Relaxed structures from a DFT study of atomic Cl adsorbed on Si-terminated tetragonal MoSi2(112) precovered with 4.0 N(CH3)2 per nm²

They can include metastable forms and reference structures, such as a clean host or a free molecule. Learned potentials proposed many of the starting structures, and made any amorphous part.

A slab (C10ClH30Mo24N5Si60), relaxed in rev-vdW-DF2 with the first 48 atoms held:
130
Lattice="12.8556 0 0 -3.222 9.6417 0 0 0 25" pbc="T T F"
Si 3.178 3.18 6
Si 9.606 3.18 6
Si -0.039 6.394 6
Si 6.389 6.394 6
Si 3.172 9.608 6
Si 9.6 9.608 6
Si 5.609 2.397 6.673
Si 12.036 2.397 6.673
Si 2.392 5.611 6.673
Si 8.82 5.611 6.673
Si -0.825 8.825 6.673
Si 5.603 8.825 6.673
Mo 1.581 1.583 7.321
Mo 8.009 1.583 7.321
Mo 4.793 4.797 7.321
Mo 11.22 4.797 7.321
Mo 1.576 8.011 7.321
Mo 8.004 8.011 7.321
Si 3.982 0.769 7.968
Si 10.41 0.769 7.968
Si 0.765 3.983 7.968
Si 7.193 3.983 7.968
Si 3.977 7.197 7.968
Si 10.404 7.197 7.968
Si 3.196 3.199 8.641
Si 9.624 3.199 8.641
Si -0.02 6.413 8.641
Si 6.407 6.413 8.641
Si 3.191 9.627 8.641
Si 9.619 9.627 8.641
Mo 5.597 2.385 9.289
Mo 12.024 2.385 9.289
Mo 2.38 5.599 9.289
Mo 8.808 5.599 9.289
Mo -0.836 8.813 9.289
Mo 5.591 8.813 9.289
Si 1.57 1.571 9.937
Si 7.997 1.571 9.937
Si 4.781 4.785 9.937
Si 11.209 4.785 9.937
Si 1.564 7.999 9.937
Si 7.992 7.999 9.937
Si 4 0.787 10.609
Si 10.428 0.787 10.609
Si 0.784 4.001 10.609
Si 7.212 4.001 10.609
Si 3.995 7.215 10.609
Si 10.423 7.215 10.609
Mo 3.191 3.198 11.235
Mo 3.19 9.626 11.248
Mo 9.622 9.623 11.248
Mo 9.624 3.201 11.255
Mo -0.018 6.411 11.251
Mo 6.409 6.415 11.262
Si 2.397 5.625 11.85
Si 5.624 2.399 11.866
Si 12.037 2.405 11.867
Si 8.819 5.619 11.881
Si -0.809 8.82 11.869
Si 5.604 8.84 11.873
Si 1.572 1.571 12.726
Si 11.221 4.792 12.745
Si 7.998 1.568 12.789
Si 4.783 4.793 12.762
Si 1.561 8.001 12.779
Si 8.011 8.004 12.765
Mo 4.012 0.812 13.129
Mo 10.452 0.802 13.133
Mo 0.793 4.002 13.131
Mo 7.204 4.002 13.139
Mo -2.413 7.221 13.137
Mo 4.004 7.226 13.134
Si 3.139 3.157 13.797
Si 9.602 3.152 13.828
Si -0.051 6.355 13.849
Si 3.141 9.582 13.839
Si 9.611 9.575 13.825
Si 6.401 6.376 13.851
Si 2.527 5.573 14.421
Si -0.66 2.348 14.495
Si 5.562 2.538 14.498
Si 8.996 5.527 14.506
Si -0.77 8.937 14.474
Si 5.721 8.851 14.48
H 9.106 1.433 16.203
N -0.602 2.256 16.23
N 5.368 2.713 16.214
N -0.656 8.731 16.205
N 5.562 8.987 16.218
H 1.426 9.106 16.232
H 7.018 4.007 16.345
N 8.948 5.544 16.26
H 7.866 7.359 16.343
H 11.352 0.353 16.414
H 3.593 1.579 16.387
H 0.303 4.147 16.397
H -2.64 8.092 16.447
H 10.151 3.826 16.5
H 5.032 6.97 16.537
Cl 2.673 5.437 16.569
C 8.572 0.669 16.788
H 7.493 0.934 16.791
H 0.948 7.499 16.846
C 0.661 8.567 16.81
H -1.419 6.882 16.922
C -1.659 7.966 16.919
C 11.892 1.093 17.022
C 4.278 2.172 17.008
C 0.11 3.257 17.007
C 6.229 3.588 16.986
C 8.2 6.542 17
C 4.887 7.959 16.991
C 9.617 4.574 17.105
H 3.795 8.141 17.05
H -0.059 0.616 17.444
H 1.083 2.871 17.367
H 5.643 4.422 17.419
H 3.704 2.994 17.473
H 7.299 6.103 17.473
H 8.936 0.702 17.831
H 4.667 1.528 17.818
H 6.702 3.039 17.824
H 8.9 4.043 17.762
H 10.362 5.068 17.76
H 8.813 6.981 17.809
H 0.66 8.954 17.844
H 11.243 1.387 17.868
H -0.484 3.556 17.89
H 5.285 7.935 18.023
H -1.722 8.306 17.97

A slab (C10ClH30Mo24N5Si60), relaxed in rev-vdW-DF2 with the first 48 atoms held:
130
Lattice="12.8556 0 0 -3.222 9.6417 0 0 0 25" pbc="T T F"
Si 3.178 3.18 6
Si 9.606 3.18 6
Si -0.039 6.394 6
Si 6.389 6.394 6
Si 3.172 9.608 6
Si 9.6 9.608 6
Si 5.609 2.397 6.673
Si 12.036 2.397 6.673
Si 2.392 5.611 6.673
Si 8.82 5.611 6.673
Si -0.825 8.825 6.673
Si 5.603 8.825 6.673
Mo 1.581 1.583 7.321
Mo 8.009 1.583 7.321
Mo 4.793 4.797 7.321
Mo 11.22 4.797 7.321
Mo 1.576 8.011 7.321
Mo 8.004 8.011 7.321
Si 3.982 0.769 7.968
Si 10.41 0.769 7.968
Si 0.765 3.983 7.968
Si 7.193 3.983 7.968
Si 3.977 7.197 7.968
Si 10.404 7.197 7.968
Si 3.196 3.199 8.641
Si 9.624 3.199 8.641
Si -0.02 6.413 8.641
Si 6.407 6.413 8.641
Si 3.191 9.627 8.641
Si 9.619 9.627 8.641
Mo 5.597 2.385 9.289
Mo 12.024 2.385 9.289
Mo 2.38 5.599 9.289
Mo 8.808 5.599 9.289
Mo -0.836 8.813 9.289
Mo 5.591 8.813 9.289
Si 1.57 1.571 9.937
Si 7.997 1.571 9.937
Si 4.781 4.785 9.937
Si 11.209 4.785 9.937
Si 1.564 7.999 9.937
Si 7.992 7.999 9.937
Si 4 0.787 10.609
Si 10.428 0.787 10.609
Si 0.784 4.001 10.609
Si 7.212 4.001 10.609
Si 3.995 7.215 10.609
Si 10.423 7.215 10.609
Mo 9.631 3.197 11.249
Mo -0.02 6.412 11.247
Mo 9.617 9.624 11.24
Mo 3.199 3.203 11.261
Mo 6.408 6.411 11.25
Mo 3.191 9.625 11.254
Si 5.611 2.406 11.876
Si 12.043 2.404 11.853
Si 2.392 5.626 11.878
Si 8.816 5.624 11.882
Si -0.813 8.831 11.865
Si 5.611 8.83 11.872
Si 8.009 1.571 12.746
Si 4.801 4.791 12.748
Si 11.232 4.79 12.727
Si 1.581 1.569 12.76
Si 1.568 7.99 12.784
Si 7.994 7.984 12.764
Mo 4.002 0.792 13.134
Mo 10.442 0.791 13.136
Mo 0.794 4.006 13.131
Mo 7.228 4 13.122
Mo -2.411 7.232 13.131
Mo 4.014 7.232 13.138
Si 9.626 3.122 13.823
Si 3.201 3.151 13.847
Si -0.05 6.345 13.844
Si 6.398 6.321 13.849
Si 9.587 9.544 13.814
Si 3.172 9.57 13.831
Si -0.584 2.275 14.425
Si 5.849 2.292 14.489
Si 9.154 5.45 14.483
Si 2.573 5.569 14.487
Si 5.753 8.779 14.499
Si -0.737 8.861 14.483
N 5.862 2.399 16.234
H 5.13 4.38 16.19
N 9.097 5.417 16.233
N 2.378 5.677 16.224
H 2.325 7.791 16.175
N 5.763 8.767 16.238
N -0.872 8.968 16.205
H 10.135 0.878 16.322
H 3.63 0.991 16.326
H 8.264 7.352 16.317
H -2.121 7.284 16.409
H 2.117 3.606 16.549
H 4.614 7.013 16.481
H 6.613 0.465 16.581
Cl -0.463 2.158 16.577
H 9.971 3.524 16.575
H 0.837 7.021 16.788
C 1.943 6.953 16.777
C 5.367 3.585 16.912
H 8.222 3.597 16.947
C 8.275 6.415 16.894
C 9.737 0.109 16.994
C 2.983 0.382 16.973
C 9.173 4.165 16.974
C 1.856 4.57 17.006
H 7.228 6.07 16.995
C -1.744 8.128 17.003
C 6.305 1.361 17.14
H 0.752 4.615 17.086
C 5.081 7.807 17.082
H 2.223 1.043 17.433
H -2.603 8.709 17.39
H 4.446 3.355 17.484
H 7.367 9.287 17.529
H 6.114 3.979 17.627
H 9.097 0.6 17.75
H 7.176 1.703 17.733
H 4.296 8.3 17.686
H 2.303 7.066 17.816
H 5.788 7.342 17.793
H 0.372 9.591 17.789
H 5.511 1.077 17.856
H 8.665 6.632 17.906
H -1.195 7.717 17.872
H 9.424 4.376 18.029
H 2.274 4.596 18.03

A slab (C10ClH30Mo24N5Si60), relaxed in rev-vdW-DF2 with the first 48 atoms held:
130
Lattice="12.8556 0 0 -3.222 9.6417 0 0 0 25" pbc="T T F"
Si 3.178 3.18 6
Si 9.606 3.18 6
Si -0.039 6.394 6
Si 6.389 6.394 6
Si 3.172 9.608 6
Si 9.6 9.608 6
Si 5.609 2.397 6.673
Si 12.036 2.397 6.673
Si 2.392 5.611 6.673
Si 8.82 5.611 6.673
Si -0.825 8.825 6.673
Si 5.603 8.825 6.673
Mo 1.581 1.583 7.321
Mo 8.009 1.583 7.321
Mo 4.793 4.797 7.321
Mo 11.22 4.797 7.321
Mo 1.576 8.011 7.321
Mo 8.004 8.011 7.321
Si 3.982 0.769 7.968
Si 10.41 0.769 7.968
Si 0.765 3.983 7.968
Si 7.193 3.983 7.968
Si 3.977 7.197 7.968
Si 10.404 7.197 7.968
Si 3.196 3.199 8.641
Si 9.624 3.199 8.641
Si -0.02 6.413 8.641
Si 6.407 6.413 8.641
Si 3.191 9.627 8.641
Si 9.619 9.627 8.641
Mo 5.597 2.385 9.289
Mo 12.024 2.385 9.289
Mo 2.38 5.599 9.289
Mo 8.808 5.599 9.289
Mo -0.836 8.813 9.289
Mo 5.591 8.813 9.289
Si 1.57 1.571 9.937
Si 7.997 1.571 9.937
Si 4.781 4.785 9.937
Si 11.209 4.785 9.937
Si 1.564 7.999 9.937
Si 7.992 7.999 9.937
Si 4 0.787 10.609
Si 10.428 0.787 10.609
Si 0.784 4.001 10.609
Si 7.212 4.001 10.609
Si 3.995 7.215 10.609
Si 10.423 7.215 10.609
Mo 3.191 9.624 11.236
Mo 9.616 9.627 11.25
Mo 3.197 3.197 11.252
Mo 9.624 3.199 11.256
Mo -0.016 6.413 11.256
Mo 6.41 6.415 11.257
Si 5.612 2.406 11.864
Si 12.046 2.404 11.871
Si 2.393 5.615 11.87
Si 8.824 5.62 11.869
Si -0.829 8.842 11.877
Si 5.619 8.831 11.855
Si 1.588 7.997 12.725
Si 1.573 1.56 12.785
Si 8.002 1.572 12.751
Si 4.793 4.789 12.751
Si 11.216 4.794 12.77
Si 8.003 8.003 12.769
Mo 4.031 0.8 13.134
Mo 10.44 0.808 13.146
Mo 0.79 4.003 13.137
Mo 7.212 3.998 13.131
Mo 4.012 7.227 13.119
Mo 10.435 7.225 13.127
Si 3.186 3.133 13.829
Si 9.589 3.164 13.84
Si -0.009 6.349 13.839
Si 6.392 6.369 13.849
Si 3.169 9.561 13.806
Si 9.591 9.558 13.849
Si 5.617 8.888 14.432
Si 5.778 2.346 14.488
Si -0.716 2.42 14.498
Si 2.647 5.489 14.48
Si 8.957 5.571 14.473
Si -0.561 8.721 14.468
H 2.481 1.246 16.224
N 5.901 2.212 16.212
N -0.754 2.439 16.236
N 2.673 5.569 16.225
N 8.972 5.713 16.218
H 1.886 7.53 16.218
H 7.935 7.551 16.239
N -0.703 8.778 16.21
H 7.158 3.891 16.334
H 4.756 0.449 16.392
H 10.661 0.913 16.366
H 0.674 3.98 16.386
H 10.27 4.09 16.518
H -0.859 6.695 16.506
H 3.512 3.659 16.552
Cl 5.408 8.875 16.588
C 2.115 0.395 16.817
H 1.01 0.468 16.872
C 8.13 6.686 16.889
C 2.35 6.812 16.91
C 5.355 1.13 17.012
C 11.278 1.54 17.022
C 6.771 3.086 16.975
C 0.096 3.304 17.033
C -1.148 7.639 16.992
C 3.337 4.607 17.083
C 9.688 4.818 17.102
H -2.247 7.639 17.115
H 7.148 6.262 17.186
H 3.25 7.285 17.342
H 7.627 2.516 17.385
H 4.32 4.987 17.426
H 6.17 0.548 17.481
H 0.802 2.713 17.647
H 11.897 0.874 17.656
H 10.601 2.1 17.695
H -0.507 3.919 17.728
H 10.391 5.379 17.748
H 1.633 6.615 17.73
H 2.516 0.477 17.844
H 4.712 1.529 17.82
H 6.228 3.54 17.827
H 9.005 4.262 17.771
H 8.623 7.059 17.805
H 2.725 4.4 17.982
H -0.686 7.667 17.997

A slab (C10ClH30Mo24N5Si60), relaxed in rev-vdW-DF2 with the first 48 atoms held:
130
Lattice="12.8556 0 0 -3.222 9.6417 0 0 0 25" pbc="T T F"
Si 3.178 3.18 6
Si 9.606 3.18 6
Si -0.039 6.394 6
Si 6.389 6.394 6
Si 3.172 9.608 6
Si 9.6 9.608 6
Si 5.609 2.397 6.673
Si 12.036 2.397 6.673
Si 2.392 5.611 6.673
Si 8.82 5.611 6.673
Si -0.825 8.825 6.673
Si 5.603 8.825 6.673
Mo 1.581 1.583 7.321
Mo 8.009 1.583 7.321
Mo 4.793 4.797 7.321
Mo 11.22 4.797 7.321
Mo 1.576 8.011 7.321
Mo 8.004 8.011 7.321
Si 3.982 0.769 7.968
Si 10.41 0.769 7.968
Si 0.765 3.983 7.968
Si 7.193 3.983 7.968
Si 3.977 7.197 7.968
Si 10.404 7.197 7.968
Si 3.196 3.199 8.641
Si 9.624 3.199 8.641
Si -0.02 6.413 8.641
Si 6.407 6.413 8.641
Si 3.191 9.627 8.641
Si 9.619 9.627 8.641
Mo 5.597 2.385 9.289
Mo 12.024 2.385 9.289
Mo 2.38 5.599 9.289
Mo 8.808 5.599 9.289
Mo -0.836 8.813 9.289
Mo 5.591 8.813 9.289
Si 1.57 1.571 9.937
Si 7.997 1.571 9.937
Si 4.781 4.785 9.937
Si 11.209 4.785 9.937
Si 1.564 7.999 9.937
Si 7.992 7.999 9.937
Si 4 0.787 10.609
Si 10.428 0.787 10.609
Si 0.784 4.001 10.609
Si 7.212 4.001 10.609
Si 3.995 7.215 10.609
Si 10.423 7.215 10.609
Mo -0.024 6.415 11.238
Mo 6.408 6.418 11.249
Mo 9.616 9.626 11.244
Mo 3.197 3.2 11.254
Mo 9.627 3.198 11.257
Mo 3.19 9.628 11.259
Si 5.619 2.395 11.879
Si 12.052 2.399 11.87
Si 2.401 5.616 11.87
Si 8.832 5.606 11.881
Si -0.817 8.835 11.867
Si 5.604 8.839 11.855
Si 4.785 4.802 12.742
Si 11.204 4.797 12.749
Si 7.996 8.019 12.723
Si 1.558 1.573 12.781
Si 7.997 1.59 12.779
Si 1.561 8.006 12.763
Mo 3.998 0.791 13.134
Mo 10.439 0.797 13.133
Mo 0.795 4.024 13.127
Mo 7.216 4.014 13.127
Mo 4.006 7.224 13.137
Mo 10.432 7.233 13.133
Si 3.122 3.189 13.83
Si -0.099 6.396 13.808
Si 6.353 6.41 13.82
Si 9.549 9.599 13.835
Si 9.563 3.191 13.854
Si 3.123 9.622 13.854
Si 5.577 8.935 14.43
Si -0.844 2.572 14.475
Si 5.46 2.679 14.488
Si 2.288 5.838 14.497
Si 8.7 5.877 14.493
Si -0.851 8.958 14.49
H 7.51 1.866 16.198
N -0.696 2.421 16.205
N 5.571 2.692 16.231
H 1.322 3.035 16.224
N 8.697 5.755 16.235
N 2.183 5.901 16.235
N -0.845 8.93 16.227
H 4.136 0.435 16.336
H 10.753 5.286 16.281
H 0.229 5.121 16.411
H 4.135 6.66 16.41
H 10.215 7.839 16.425
H 10.205 1.701 16.52
H 6.62 6.044 16.485
H 3.732 3.668 16.568
Cl 5.66 8.873 16.581
H 1.048 1.381 16.82
C 0.632 2.405 16.803
C 6.669 2.01 16.892
C 9.847 5.155 16.891
C 11.199 1.659 16.984
H 9.696 4.068 17.047
C 0.98 5.657 17.008
C 7.495 5.689 17.047
C 3.224 6.554 17.011
C -1.858 8.294 17.048
C 0.215 9.548 17
H 11.482 0.59 17.059
C 4.575 3.238 17.131
H 6.37 1.01 17.269
H 2.918 7.567 17.339
H 7.295 4.657 17.389
H 0.537 6.609 17.356
H 0.783 8.794 17.58
H 3.019 0.63 17.726
H -1.415 7.507 17.686
H -2.335 9.032 17.723
H 4.177 2.468 17.82
H 7.037 2.595 17.755
H 0.589 2.781 17.841
H 5.01 4.045 17.752
H 1.208 5.049 17.903
H 10.019 5.618 17.88
H 3.462 5.963 17.915
H 7.599 6.337 17.938
H 11.128 2.068 18.009

A slab (C10H30Mo24N5Si60), relaxed in rev-vdW-DF2 with the first 48 atoms held:
129
Lattice="12.8556 0 0 -3.222 9.6417 0 0 0 25" pbc="T T F"
Si 3.178 3.18 6
Si 9.606 3.18 6
Si -0.039 6.394 6
Si 6.389 6.394 6
Si 3.172 9.608 6
Si 9.6 9.608 6
Si 5.609 2.397 6.673
Si 12.036 2.397 6.673
Si 2.392 5.611 6.673
Si 8.82 5.611 6.673
Si -0.825 8.825 6.673
Si 5.603 8.825 6.673
Mo 1.581 1.583 7.321
Mo 8.009 1.583 7.321
Mo 4.793 4.797 7.321
Mo 11.22 4.797 7.321
Mo 1.576 8.011 7.321
Mo 8.004 8.011 7.321
Si 3.982 0.769 7.968
Si 10.41 0.769 7.968
Si 0.765 3.983 7.968
Si 7.193 3.983 7.968
Si 3.977 7.197 7.968
Si 10.404 7.197 7.968
Si 3.196 3.199 8.641
Si 9.624 3.199 8.641
Si -0.02 6.413 8.641
Si 6.407 6.413 8.641
Si 3.191 9.627 8.641
Si 9.619 9.627 8.641
Mo 5.597 2.385 9.289
Mo 12.024 2.385 9.289
Mo 2.38 5.599 9.289
Mo 8.808 5.599 9.289
Mo -0.836 8.813 9.289
Mo 5.591 8.813 9.289
Si 1.57 1.571 9.937
Si 7.997 1.571 9.937
Si 4.781 4.785 9.937
Si 11.209 4.785 9.937
Si 1.564 7.999 9.937
Si 7.992 7.999 9.937
Si 4 0.787 10.609
Si 10.428 0.787 10.609
Si 0.784 4.001 10.609
Si 7.212 4.001 10.609
Si 3.995 7.215 10.609
Si 10.423 7.215 10.609
Mo 3.19 3.198 11.237
Mo -0.02 6.41 11.247
Mo 3.191 9.62 11.248
Mo 9.625 3.199 11.258
Mo 6.403 6.416 11.264
Mo 9.62 9.626 11.253
Si 2.406 5.617 11.84
Si 5.623 2.404 11.862
Si 12.033 2.402 11.863
Si 8.822 5.619 11.877
Si -0.813 8.822 11.864
Si 5.602 8.839 11.873
Si 1.575 1.576 12.735
Si 11.22 4.788 12.747
Si 7.998 1.569 12.799
Si 4.793 4.791 12.754
Si 1.555 8.014 12.751
Si 8.011 8.005 12.762
Mo 4.012 0.811 13.122
Mo 0.796 4.008 13.143
Mo 7.21 4.002 13.135
Mo 10.44 7.223 13.134
Mo 10.45 0.8 13.152
Mo 4.006 7.232 13.156
Si 3.156 3.169 13.805
Si 9.601 3.156 13.836
Si -0.082 6.389 13.845
Si 6.422 6.375 13.847
Si 3.143 9.601 13.834
Si 9.611 9.575 13.835
Si 2.395 5.683 14.286
Si -0.668 2.364 14.487
Si 5.57 2.53 14.486
Si 9.003 5.531 14.505
Si 5.739 8.815 14.494
Si -0.798 8.972 14.467
N -0.552 2.321 16.223
N 5.401 2.676 16.214
N -0.647 8.796 16.204
N 5.501 8.854 16.235
H 1.44 9.125 16.186
H 8.904 1.317 16.283
H 0.653 4.043 16.321
N 8.99 5.558 16.261
H 11.194 0.54 16.442
H 3.552 1.661 16.37
H 7.136 3.852 16.354
H 7.88 7.355 16.363
H 10.233 3.866 16.48
H 5.078 6.799 16.471
H -2.656 8.278 16.519
C 8.427 0.502 16.848
H 0.95 7.505 16.762
C 0.679 8.584 16.767
H 7.333 0.697 16.861
C 4.844 7.766 16.94
H 3.739 7.88 16.939
C 4.226 2.285 16.972
C 0.269 3.251 16.979
C 6.304 3.507 16.984
C 8.237 6.542 17.014
H -1.493 7.006 16.98
C -1.669 8.103 16.964
C 11.756 1.262 17.052
C 9.682 4.595 17.094
H 3.665 3.182 17.307
H 1.131 2.731 17.441
H 5.777 4.399 17.381
H 7.353 6.088 17.503
H 12.567 0.722 17.578
H 8.981 4.039 17.748
H 11.075 1.674 17.821
H -0.317 3.722 17.792
H 10.416 5.1 17.754
H 8.858 6.99 17.813
H 0.715 8.937 17.813
H 8.794 0.53 17.89
H 4.513 1.716 17.876
H 6.715 2.952 17.851
H 5.184 7.738 17.992
H -1.681 8.465 18.009
